Relaxed structures: β-Al0.5In0.25Ga1.25O3/β-Al1.5Ga0.5O3 on β-Al1.5In0.25Ga0.25O3(001)

Each layer is strained to the substrate's lattice, and an alloy is one ordered cell. In a superlattice, the layers' middles were held while the interfaces relaxed.

Bulk beta-Al0.5In0.25Ga1.25O3, strained in its (001) plane (Al0.5In0.25Ga1.25O3), relaxed in r2SCAN:
{"group": "Pm", "cell": {"a": 5.898, "b": 2.989, "c": 12.101, "beta": 103.26}, "sites": [["Al", "1b", 0.3183, 0.5, 0.1559], ["Al", "1b", 0.7002, 0.5, 0.8519], ["Ga", "1a", 0.208, 0, 0.9123], ["Ga", "1a", 0.6709, 0, 0.3346], ["Ga", "1a", 0.8059, 0, 0.0967], ["Ga", "1b", 0.1854, 0.5, 0.3903], ["Ga", "1b", 0.7944, 0.5, 0.5885], ["In", "1a", 0.3233, 0, 0.6587], ["O", "1a", 0.1205, 0, 0.1665], ["O", "1a", 0.2369, 0, 0.4797], ["O", "1a", 0.461, 0, 0.842], ["O", "1a", 0.5517, 0, 0.1671], ["O", "1a", 0.7325, 0, 0.499], ["O", "1a", 0.893, 0, 0.8473], ["O", "1b", 0.0883, 0.5, 0.6736], ["O", "1b", 0.2577, 0.5, 0.0016], ["O", "1b", 0.4301, 0.5, 0.3178], ["O", "1b", 0.593, 0.5, 0.6847], ["O", "1b", 0.7544, 0.5, 0.0081], ["O", "1b", 0.8744, 0.5, 0.3237]]}

A superlattice of the two layers (20 Al, 17 Ga, 3 In and 60 O atoms), relaxed in r2SCAN:
100
Lattice="12.101 0 0 0 2.989 0 5.2168 0 27.9755" pbc="T T T"
O 8.064 1.494 0.493
O 1.794 0 0.66
Ga 4.511 1.494 1.111
Ga 10.755 0 1.219
O 5.501 0 1.446
O 11.76 1.494 1.5
In 7.555 0 1.845
Al 1.449 1.494 1.817
O 3.25 1.494 2.462
O 9.565 0 2.66
O 1.273 0 3.166
O 7.486 1.494 3.404
Ga 3.134 0 3.853
Al 9.356 1.494 4.026
O 5.037 0 4.227
O 11.175 1.494 4.339
Ga 12.181 0 4.626
Ga 6.047 1.494 4.56
O 2.733 1.494 5.02
O 9.044 0 5.126
O 6.678 1.494 6.247
O 12.6 0 6.432
Ga 3.119 1.494 6.805
Ga 9.406 0 6.934
O 4.131 0 7.1
O 10.419 1.494 7.22
In 6.18 0 7.596
Al 12.204 1.494 7.568
O 1.911 1.494 8.209
O 8.212 0 8.387
O 12.024 0 8.907
O 6.13 1.494 9.144
Ga 1.788 0 9.592
Al 8.008 1.494 9.759
O 3.694 0 9.945
O 9.825 1.494 10.071
Ga 4.69 1.494 10.286
Ga 10.832 0 10.364
O 13.459 1.494 10.755
O 7.69 0 10.855
O 5.317 1.494 11.971
O 11.255 0 12.179
Ga 13.822 1.494 12.545
Ga 8.062 0 12.646
O 2.742 0 12.808
O 9.082 1.494 12.946
In 4.785 0 13.3
Al 10.864 1.494 13.312
O 12.641 1.494 13.982
O 6.837 0 14.057
O 10.69 0 14.694
O 4.74 1.494 14.85
Al 12.518 0 15.314
Al 6.642 1.494 15.403
O 14.379 0 15.583
O 8.49 1.494 15.676
Al 9.387 0 15.944
Ga 3.266 1.494 15.975
O 12.251 1.494 16.44
O 6.334 0 16.506
O 9.753 0 17.671
O 3.775 1.494 17.713
Al 6.681 0 18.218
Ga 12.702 1.494 18.214
O 13.745 0 18.51
O 7.589 1.494 18.483
Al 15.602 0 18.811
Al 9.45 1.494 18.786
O 5.342 0 19.429
O 11.286 1.494 19.439
O 9.293 0 20.172
O 15.45 1.494 20.162
Al 11.134 0 20.79
Al 5.185 1.494 20.815
O 12.992 0 21.091
O 7.047 1.494 21.118
Al 7.963 0 21.399
Ga 14.027 1.494 21.386
O 4.896 0 21.933
O 10.842 1.494 21.9
O 8.339 0 23.119
O 14.493 1.494 23.151
Al 5.272 0 23.653
Ga 11.309 1.494 23.666
O 6.182 1.494 23.93
O 12.344 0 23.972
Al 8.034 1.494 24.239
Al 14.217 0 24.265
O 16.058 0 24.89
O 9.882 1.494 24.879
O 7.878 0 25.613
O 14.063 1.494 25.59
Al 9.711 0 26.216
Al 15.914 1.494 26.289
O 11.566 0 26.557
O 5.678 1.494 26.617
Ga 12.625 1.494 26.778
Al 6.594 0 26.911
O 9.379 1.494 27.307
O 15.621 0 27.381
